Relaxed structures from a DFT study of an adlayer of MeCp on Ru(0001)

They can include metastable forms and reference structures, such as a clean host or a free molecule. Learned potentials proposed many of the starting structures, and made any amorphous part.

A slab (C18H21Ru64), relaxed in rev-vdW-DF2 with the first 32 atoms held:
103
Lattice="10.8425 0 0 -5.4212 9.3898 0 0 0 25" pbc="T T F"
Ru 0 1.565 6
Ru 2.711 1.565 6
Ru 5.421 1.565 6
Ru 8.132 1.565 6
Ru -1.355 3.912 6
Ru 1.355 3.912 6
Ru 4.066 3.912 6
Ru 6.777 3.912 6
Ru -2.711 6.26 6
Ru 0 6.26 6
Ru 2.711 6.26 6
Ru 5.421 6.26 6
Ru -4.066 8.607 6
Ru -1.355 8.607 6
Ru 1.355 8.607 6
Ru 4.066 8.607 6
Ru 1.355 0.783 8.138
Ru 4.066 0.783 8.138
Ru 6.777 0.783 8.138
Ru 9.487 0.783 8.138
Ru 0 3.13 8.138
Ru 2.711 3.13 8.138
Ru 5.421 3.13 8.138
Ru 8.132 3.13 8.138
Ru -1.355 5.477 8.138
Ru 1.355 5.477 8.138
Ru 4.066 5.477 8.138
Ru 6.777 5.477 8.138
Ru -2.711 7.825 8.138
Ru 0 7.825 8.138
Ru 2.711 7.825 8.138
Ru 5.421 7.825 8.138
Ru 4.075 8.608 10.249
Ru -0.006 1.56 10.258
Ru 2.709 1.564 10.267
Ru 5.429 1.561 10.269
Ru 8.141 1.564 10.266
Ru -1.349 3.907 10.256
Ru 1.371 3.895 10.282
Ru 4.077 3.904 10.266
Ru 6.784 3.914 10.284
Ru 2.72 6.236 10.263
Ru -2.707 6.258 10.254
Ru 0.014 6.26 10.259
Ru 5.426 6.251 10.272
Ru -4.069 8.59 10.262
Ru -1.347 8.611 10.279
Ru 1.359 8.608 10.256
Ru 9.48 0.763 12.303
Ru -0.004 3.116 12.297
Ru 5.42 3.145 12.31
Ru -1.341 5.479 12.31
Ru 1.382 5.455 12.309
Ru 4.072 5.46 12.306
Ru -2.732 7.813 12.308
Ru 0.017 7.841 12.349
Ru 5.405 7.812 12.296
Ru 1.307 0.762 12.399
Ru 4.021 0.76 12.364
Ru 6.782 0.76 12.389
Ru 2.702 3.137 12.434
Ru 8.12 3.131 12.407
Ru 2.731 7.777 12.381
Ru 6.75 5.485 12.453
C 3.389 0.693 14.44
C 3.499 2.155 14.437
C -1.882 3.84 14.431
C -1.681 5.297 14.414
C 1.825 7.411 14.445
C 0.576 8.189 14.433
C 6.419 0.225 14.48
C 7.855 0.267 14.455
C 1.95 0.385 14.482
C 1.216 1.619 14.479
C 2.173 2.756 14.525
C 7.549 3.559 14.501
C -3.028 5.888 14.461
C 2.967 8.293 14.507
C 6.816 4.845 14.576
H 4.968 7.401 14.662
H 8.439 1.105 14.843
H 4.379 2.664 14.834
H -1.12 3.163 14.821
H 1.86 6.384 14.808
H 0.221 1.699 14.921
H 4.659 5.077 14.928
H -3.194 6.887 14.873
H -3.859 8.855 14.918
H 4.072 0.084 15.029
H 5.833 0.997 14.975
H 7.147 2.679 15.004
H -0.86 5.75 14.978
H -0.264 7.841 15.047
H 0.947 4.394 15.249
C 4.257 8.022 15.239
C 1.895 3.885 15.484
H 2.699 4.632 15.467
C 5.607 4.956 15.48
H 4.758 8.971 15.483
H 5.519 4.051 16.104
H 5.707 5.811 16.164
H 4.061 7.489 16.186
H 1.82 3.494 16.518

A slab (C18H21Ru64), relaxed in rev-vdW-DF2 with the first 32 atoms held:
103
Lattice="10.8425 0 0 -5.4212 9.3898 0 0 0 25" pbc="T T F"
Ru 0 1.565 6
Ru 2.711 1.565 6
Ru 5.421 1.565 6
Ru 8.132 1.565 6
Ru -1.355 3.912 6
Ru 1.355 3.912 6
Ru 4.066 3.912 6
Ru 6.777 3.912 6
Ru -2.711 6.26 6
Ru 0 6.26 6
Ru 2.711 6.26 6
Ru 5.421 6.26 6
Ru -4.066 8.607 6
Ru -1.355 8.607 6
Ru 1.355 8.607 6
Ru 4.066 8.607 6
Ru 1.355 0.783 8.138
Ru 4.066 0.783 8.138
Ru 6.777 0.783 8.138
Ru 9.487 0.783 8.138
Ru 0 3.13 8.138
Ru 2.711 3.13 8.138
Ru 5.421 3.13 8.138
Ru 8.132 3.13 8.138
Ru -1.355 5.477 8.138
Ru 1.355 5.477 8.138
Ru 4.066 5.477 8.138
Ru 6.777 5.477 8.138
Ru -2.711 7.825 8.138
Ru 0 7.825 8.138
Ru 2.711 7.825 8.138
Ru 5.421 7.825 8.138
Ru 0.021 1.568 10.232
Ru 8.129 1.564 10.25
Ru 2.714 1.558 10.253
Ru 5.428 1.568 10.256
Ru -1.361 3.913 10.271
Ru 1.345 3.923 10.271
Ru 4.073 3.92 10.267
Ru 6.773 3.918 10.291
Ru -2.698 6.27 10.282
Ru -0.009 6.259 10.262
Ru 2.721 6.265 10.271
Ru 5.423 6.266 10.264
Ru -4.063 8.607 10.274
Ru -1.351 8.613 10.264
Ru 1.372 8.616 10.269
Ru 4.076 8.6 10.258
Ru 1.342 0.779 12.299
Ru 4.053 0.794 12.3
Ru 6.793 0.813 12.298
Ru 1.346 5.482 12.305
Ru 6.766 5.499 12.312
Ru 2.745 7.825 12.3
Ru 5.422 7.817 12.308
Ru 9.49 0.752 12.36
Ru -0.048 3.129 12.357
Ru 2.672 3.145 12.368
Ru 8.1 3.122 12.4
Ru 5.382 3.153 12.427
Ru -1.341 5.527 12.375
Ru 4.07 5.513 12.408
Ru -2.712 7.878 12.447
Ru 0.064 7.876 12.373
C -0.505 1.574 14.426
C 8.04 2.002 14.43
C 2.729 4.091 14.398
C -1.203 6.253 14.449
C 0.01 7.085 14.441
C -0.365 8.474 14.433
C 9.045 0.92 14.463
C 4.49 2.546 14.477
C 3.024 2.685 14.465
C -0.661 3.024 14.456
C 8.718 3.268 14.489
C 5.07 3.867 14.492
C 3.978 4.885 14.505
C -2.351 7.187 14.532
C -1.846 8.539 14.456
H 0.398 1.064 14.777
H 1.792 4.51 14.776
H 0.965 6.727 14.833
H 4.978 1.682 14.927
H 2.359 1.941 14.902
H 7.044 1.863 14.857
H 2.541 8.481 14.876
H 0.266 9.254 14.862
H -2.382 9.359 14.939
H 0.026 3.636 15.048
H 6.016 4.061 15.002
H 8.268 4.133 14.971
H 6.784 5.935 14.969
H -1.2 5.385 15.112
H 4.279 8.422 15.219
C -3.564 6.846 15.34
H -4.303 7.659 15.293
C 3.394 9.066 15.264
C 3.956 5.838 15.681
H 3.05 6.458 15.669
H 4.822 6.503 15.716
H 3.187 9.308 16.326
H -3.291 6.675 16.401
H 3.945 5.251 16.622

A slab (C24H28Ru64), relaxed in rev-vdW-DF2 with the first 32 atoms held:
116
Lattice="10.8425 0 0 -5.4212 9.3898 0 0 0 25" pbc="T T F"
Ru 0 1.565 6
Ru 2.711 1.565 6
Ru 5.421 1.565 6
Ru 8.132 1.565 6
Ru -1.355 3.912 6
Ru 1.355 3.912 6
Ru 4.066 3.912 6
Ru 6.777 3.912 6
Ru -2.711 6.26 6
Ru 0 6.26 6
Ru 2.711 6.26 6
Ru 5.421 6.26 6
Ru -4.066 8.607 6
Ru -1.355 8.607 6
Ru 1.355 8.607 6
Ru 4.066 8.607 6
Ru 1.355 0.783 8.138
Ru 4.066 0.783 8.138
Ru 6.777 0.783 8.138
Ru 9.487 0.783 8.138
Ru 0 3.13 8.138
Ru 2.711 3.13 8.138
Ru 5.421 3.13 8.138
Ru 8.132 3.13 8.138
Ru -1.355 5.477 8.138
Ru 1.355 5.477 8.138
Ru 4.066 5.477 8.138
Ru 6.777 5.477 8.138
Ru -2.711 7.825 8.138
Ru 0 7.825 8.138
Ru 2.711 7.825 8.138
Ru 5.421 7.825 8.138
Ru 1.352 3.916 10.247
Ru 4.071 3.909 10.239
Ru 1.361 8.588 10.234
Ru 0.003 1.564 10.261
Ru 2.735 1.56 10.273
Ru 5.415 1.57 10.253
Ru 8.142 1.568 10.267
Ru -1.353 3.905 10.256
Ru 6.776 3.919 10.267
Ru -2.711 6.252 10.266
Ru 0.008 6.25 10.298
Ru 2.702 6.26 10.268
Ru 5.431 6.269 10.293
Ru -4.062 8.612 10.274
Ru -1.345 8.62 10.285
Ru 4.072 8.613 10.283
Ru 1.346 0.793 12.31
Ru 6.79 0.806 12.299
Ru 2.712 3.148 12.314
Ru 5.416 3.129 12.302
Ru 8.137 3.138 12.302
Ru -0.007 3.171 12.287
Ru -1.383 5.438 12.34
Ru 4.056 5.513 12.338
Ru -2.711 7.816 12.318
Ru 2.706 7.824 12.308
Ru 0.008 7.858 12.346
Ru 9.503 0.808 12.351
Ru 6.771 5.467 12.381
Ru 5.409 7.87 12.36
Ru 4.052 0.779 12.482
Ru 1.335 5.457 12.476
C 0.163 0.431 14.174
H 1.16 1.029 14.167
C -2.791 6.265 14.16
C 3.976 4.442 14.32
H -2.673 7.386 14.251
C 1.249 9.027 14.328
C 6.521 1.075 14.382
C 5.081 1.348 14.42
C 2.812 3.55 14.415
C 3.529 5.809 14.411
C -0.07 8.397 14.442
H -1.143 2.239 14.531
C 4.36 0.105 14.6
H 4.981 4.134 14.594
C -1.669 5.414 14.551
C 2.062 5.778 14.558
H 2.184 8.536 14.626
C 9.846 1.168 14.667
C 1.666 4.408 14.709
C 6.844 5.624 14.67
H -0.676 5.807 14.739
H 7.259 1.753 14.803
H 4.115 6.633 14.8
H 4.704 2.247 14.895
H 5.925 6.158 14.867
C 5.617 8.587 14.933
H 2.876 2.614 14.974
H -4.347 7.965 15.014
H 1.539 6.563 15.107
H -0.194 7.512 15.072
C -2.225 4.357 15.363
C 7.254 4.512 15.495
C 3.369 0.012 15.737
H 2.547 0.737 15.673
H 0.343 2.987 15.723
C 9.304 0.431 15.751
H -2.493 8.403 15.844
H -1.654 3.633 15.934
C 0.82 3.965 15.868
C 4.603 8.634 15.926
H 5.926 2.911 16.215
H 0.079 4.703 16.184
H 8.486 0.762 16.393
C 6.427 3.831 16.547
H 3.913 0.211 16.681
H 1.525 3.846 16.714
H 5.64 4.503 16.922
H 3.476 7.076 16.95
H 5.24 6.947 17.115
C 4.406 7.661 17.051
H 7.066 3.55 17.397
H 4.345 8.195 18.012

A slab (C24H28Ru64), relaxed in rev-vdW-DF2 with the first 32 atoms held:
116
Lattice="10.8425 0 0 -5.4212 9.3898 0 0 0 25" pbc="T T F"
Ru 0 1.565 6
Ru 2.711 1.565 6
Ru 5.421 1.565 6
Ru 8.132 1.565 6
Ru -1.355 3.912 6
Ru 1.355 3.912 6
Ru 4.066 3.912 6
Ru 6.777 3.912 6
Ru -2.711 6.26 6
Ru 0 6.26 6
Ru 2.711 6.26 6
Ru 5.421 6.26 6
Ru -4.066 8.607 6
Ru -1.355 8.607 6
Ru 1.355 8.607 6
Ru 4.066 8.607 6
Ru 1.355 0.783 8.138
Ru 4.066 0.783 8.138
Ru 6.777 0.783 8.138
Ru 9.487 0.783 8.138
Ru 0 3.13 8.138
Ru 2.711 3.13 8.138
Ru 5.421 3.13 8.138
Ru 8.132 3.13 8.138
Ru -1.355 5.477 8.138
Ru 1.355 5.477 8.138
Ru 4.066 5.477 8.138
Ru 6.777 5.477 8.138
Ru -2.711 7.825 8.138
Ru 0 7.825 8.138
Ru 2.711 7.825 8.138
Ru 5.421 7.825 8.138
Ru 5.416 1.572 10.249
Ru 1.353 3.906 10.241
Ru 1.368 8.59 10.234
Ru 0.004 1.56 10.26
Ru 2.734 1.565 10.288
Ru 8.143 1.568 10.265
Ru -1.355 3.905 10.258
Ru 4.067 3.904 10.255
Ru 6.777 3.914 10.269
Ru -2.709 6.25 10.268
Ru -0.003 6.256 10.29
Ru 2.709 6.257 10.252
Ru 5.434 6.263 10.295
Ru -4.059 8.61 10.277
Ru -1.343 8.618 10.289
Ru 4.083 8.604 10.279
Ru 1.339 0.798 12.315
Ru 6.796 0.796 12.284
Ru -0.027 3.145 12.284
Ru 5.416 3.128 12.308
Ru 8.148 3.132 12.308
Ru 4.061 5.494 12.349
Ru -2.698 7.81 12.315
Ru 2.719 7.811 12.298
Ru 9.487 0.778 12.358
Ru 2.71 3.147 12.355
Ru -1.377 5.434 12.353
Ru 1.358 5.474 12.352
Ru 6.779 5.454 12.382
Ru 0.012 7.853 12.358
Ru 5.426 7.857 12.378
Ru 4.054 0.772 12.457
C 0.102 0.319 14.144
H 1.025 1.021 14.159
C -2.706 6.209 14.199
H -2.553 7.319 14.28
C 1.176 8.858 14.347
C 6.6 0.916 14.379
C 5.207 1.338 14.374
C 4 4.649 14.388
C 3.285 5.897 14.387
C 3.024 3.565 14.483
C 1.848 5.594 14.488
C -0.192 8.38 14.459
C 4.341 0.182 14.576
H -0.217 3.26 14.636
C 1.739 4.165 14.611
C -1.618 5.323 14.59
C 9.719 0.858 14.717
H 9.403 1.895 14.671
H 5.018 4.532 14.718
C 6.9 5.599 14.673
H 3.701 6.84 14.733
H 2.05 8.276 14.652
H 7.374 1.522 14.838
H 4.961 2.313 14.781
H -0.616 5.673 14.809
C 5.73 8.425 14.794
H 6.008 6.182 14.851
H -4.124 8.004 14.87
H 3.211 2.635 15.009
H 1.177 6.259 15.033
H -0.425 7.498 15.06
C 0.649 3.43 15.293
C -2.224 4.268 15.373
C 7.259 4.455 15.482
H 2.505 0.875 15.586
C 3.345 0.182 15.716
H 0.995 2.453 15.653
C 3.898 9.373 15.766
C 4.78 8.299 15.857
H -2.499 8.573 15.889
H -1.697 3.522 15.96
H 0.289 4.01 16.157
H 5.45 3.438 16.253
H 8.493 0.171 16.454
C 6.451 3.775 16.55
H 3.871 0.463 16.649
H 4.538 6.288 16.677
H 6.996 2.903 16.942
C 4.83 7.307 16.98
H 6.297 4.473 17.39
H 5.851 7.236 17.392
H 4.156 7.614 17.793

A slab (C24H28Ru64), relaxed in rev-vdW-DF2 with the first 32 atoms held:
116
Lattice="10.8425 0 0 -5.4212 9.3898 0 0 0 25" pbc="T T F"
Ru 0 1.565 6
Ru 2.711 1.565 6
Ru 5.421 1.565 6
Ru 8.132 1.565 6
Ru -1.355 3.912 6
Ru 1.355 3.912 6
Ru 4.066 3.912 6
Ru 6.777 3.912 6
Ru -2.711 6.26 6
Ru 0 6.26 6
Ru 2.711 6.26 6
Ru 5.421 6.26 6
Ru -4.066 8.607 6
Ru -1.355 8.607 6
Ru 1.355 8.607 6
Ru 4.066 8.607 6
Ru 1.355 0.783 8.138
Ru 4.066 0.783 8.138
Ru 6.777 0.783 8.138
Ru 9.487 0.783 8.138
Ru 0 3.13 8.138
Ru 2.711 3.13 8.138
Ru 5.421 3.13 8.138
Ru 8.132 3.13 8.138
Ru -1.355 5.477 8.138
Ru 1.355 5.477 8.138
Ru 4.066 5.477 8.138
Ru 6.777 5.477 8.138
Ru -2.711 7.825 8.138
Ru 0 7.825 8.138
Ru 2.711 7.825 8.138
Ru 5.421 7.825 8.138
Ru 8.149 1.572 10.232
Ru 1.357 3.888 10.234
Ru 0 6.26 10.241
Ru 0.011 1.566 10.297
Ru 2.72 1.562 10.26
Ru 5.415 1.567 10.266
Ru -1.34 3.899 10.287
Ru 4.069 3.905 10.26
Ru 6.775 3.916 10.285
Ru -2.714 6.253 10.293
Ru 2.704 6.277 10.266
Ru 5.426 6.254 10.276
Ru -4.055 8.601 10.266
Ru -1.351 8.602 10.259
Ru 1.36 8.592 10.25
Ru 4.053 8.6 10.284
Ru 4.056 0.789 12.305
Ru 6.744 0.782 12.29
Ru 9.45 0.76 12.336
Ru 2.685 3.095 12.289
Ru 8.132 3.124 12.312
Ru 1.352 5.47 12.293
Ru 4.061 5.465 12.303
Ru -2.682 7.839 12.343
Ru 0.007 7.817 12.302
Ru 5.427 7.833 12.313
Ru 1.398 0.783 12.37
Ru 5.401 3.131 12.353
Ru -1.358 5.457 12.373
Ru 6.757 5.451 12.386
Ru -0.027 3.093 12.481
Ru 2.707 7.802 12.476
C 5.048 4.691 14.131
H 4.008 5.216 14.155
C -4.042 8.657 14.165
C 7.848 1.255 14.282
H 5.794 8.16 14.258
C 9.016 0.385 14.412
C 6.646 0.453 14.38
C 0.966 3.946 14.38
C -1.223 4.78 14.446
C 1.056 5.402 14.381
C -0.327 5.898 14.387
C 1.657 8.446 14.449
H 7.85 2.32 14.55
C 1.505 0.636 14.644
H 4.231 2.647 14.606
C -0.419 3.541 14.619
C -2.813 7.963 14.553
C 3.096 8.39 14.598
C 5.072 3.336 14.665
H -0.611 6.892 14.722
H 5.71 0.797 14.815
H 0.658 1.284 14.8
H 1.796 3.344 14.758
C 6.117 5.412 14.803
H -2.786 6.9 14.769
H -2.219 4.833 14.871
H 1.854 5.898 14.93
H 6.105 6.486 14.905
H 9.864 0.694 15.016
H 1.038 7.712 14.956
C -2.047 8.897 15.343
C 2.701 0.709 15.459
C 6.026 3.324 15.729
H 3.505 6.505 15.679
C 3.685 7.587 15.738
C 6.622 4.575 15.85
H 4.768 7.736 15.84
H -1.14 8.643 15.896
C -0.716 2.882 15.964
H 9.081 2.574 16.08
H -0.071 2.036 16.228
H 2.908 2.769 16.221
H 6.202 2.486 16.405
C 2.961 1.718 16.538
H -0.526 3.659 16.729
H -2.546 5.661 16.747
H 3.232 7.943 16.683
H 3.95 1.562 16.992
C 7.427 5.046 17.026
H 2.208 1.595 17.337
H 7.789 4.2 17.628
H 6.797 5.674 17.68

A slab (C24H28Ru64), relaxed in rev-vdW-DF2 with the first 32 atoms held:
116
Lattice="10.8425 0 0 -5.4212 9.3898 0 0 0 25" pbc="T T F"
Ru 0 1.565 6
Ru 2.711 1.565 6
Ru 5.421 1.565 6
Ru 8.132 1.565 6
Ru -1.355 3.912 6
Ru 1.355 3.912 6
Ru 4.066 3.912 6
Ru 6.777 3.912 6
Ru -2.711 6.26 6
Ru 0 6.26 6
Ru 2.711 6.26 6
Ru 5.421 6.26 6
Ru -4.066 8.607 6
Ru -1.355 8.607 6
Ru 1.355 8.607 6
Ru 4.066 8.607 6
Ru 1.355 0.783 8.138
Ru 4.066 0.783 8.138
Ru 6.777 0.783 8.138
Ru 9.487 0.783 8.138
Ru 0 3.13 8.138
Ru 2.711 3.13 8.138
Ru 5.421 3.13 8.138
Ru 8.132 3.13 8.138
Ru -1.355 5.477 8.138
Ru 1.355 5.477 8.138
Ru 4.066 5.477 8.138
Ru 6.777 5.477 8.138
Ru -2.711 7.825 8.138
Ru 0 7.825 8.138
Ru 2.711 7.825 8.138
Ru 5.421 7.825 8.138
Ru 5.41 1.571 10.241
Ru -2.713 6.263 10.227
Ru 1.372 8.598 10.235
Ru 0 1.566 10.27
Ru 2.731 1.558 10.289
Ru 8.149 1.584 10.285
Ru -1.354 3.892 10.259
Ru 1.35 3.898 10.261
Ru 4.062 3.895 10.264
Ru 6.781 3.901 10.268
Ru 0.018 6.258 10.278
Ru 2.709 6.252 10.263
Ru 5.419 6.265 10.278
Ru -4.059 8.6 10.27
Ru -1.34 8.612 10.282
Ru 4.087 8.601 10.286
Ru 1.345 0.766 12.319
Ru 6.781 0.788 12.26
Ru -0.024 3.123 12.317
Ru 5.421 3.119 12.306
Ru -1.342 5.469 12.282
Ru 4.06 5.471 12.343
Ru 6.776 5.475 12.312
Ru -2.692 7.82 12.297
Ru 2.711 7.805 12.301
Ru 9.483 0.758 12.355
Ru 2.7 3.111 12.358
Ru 1.36 5.447 12.369
Ru 0.024 7.823 12.377
Ru 5.433 7.832 12.393
Ru 4.052 0.736 12.462
Ru 8.108 3.141 12.52
C 0.205 0.059 14.148
H 1.128 0.762 14.185
C -2.591 6.069 14.209
C 6.603 0.646 14.336
C 3.973 4.498 14.349
C 1.098 8.588 14.339
C 5.236 1.149 14.375
C -1.446 5.193 14.353
C 7.028 5.306 14.424
C 3.258 5.75 14.374
H -2.513 7.141 14.439
C 2.99 3.42 14.505
C -1.989 3.842 14.519
C -0.283 8.202 14.49
C 4.313 0.047 14.596
H 9.542 1.656 14.602
C 1.83 5.442 14.566
C 9.802 0.609 14.669
C 7.433 3.921 14.724
H 4.991 4.376 14.69
H 3.685 6.692 14.714
H 1.945 7.978 14.665
H 7.433 1.171 14.783
H 5.038 2.138 14.771
C 1.73 4.031 14.803
H -0.532 5.498 14.845
C 5.793 8.176 14.819
H 6.191 5.761 14.948
H -4.097 7.681 14.892
H 3.24 2.487 14.998
H -1.431 3.127 15.113
H 1.184 6.141 15.098
H -0.567 7.318 15.06
H 2.531 0.852 15.631
H 0.519 2.379 15.586
C 3.326 0.106 15.744
C 3.935 9.144 15.717
C 0.858 3.392 15.842
C 4.806 8.065 15.846
H -2.586 8.529 15.916
C 6.895 3.317 16.009
H 5.802 3.254 16.085
H -0.002 4.005 16.128
H 7.314 2.332 16.243
H 3.084 9.336 16.372
H 4.66 6.032 16.627
H 3.878 0.345 16.673
H 1.488 3.291 16.746
H 7.217 4.001 16.819
C 4.814 7.069 16.967
H 5.779 7.091 17.5
H 4.022 7.298 17.695
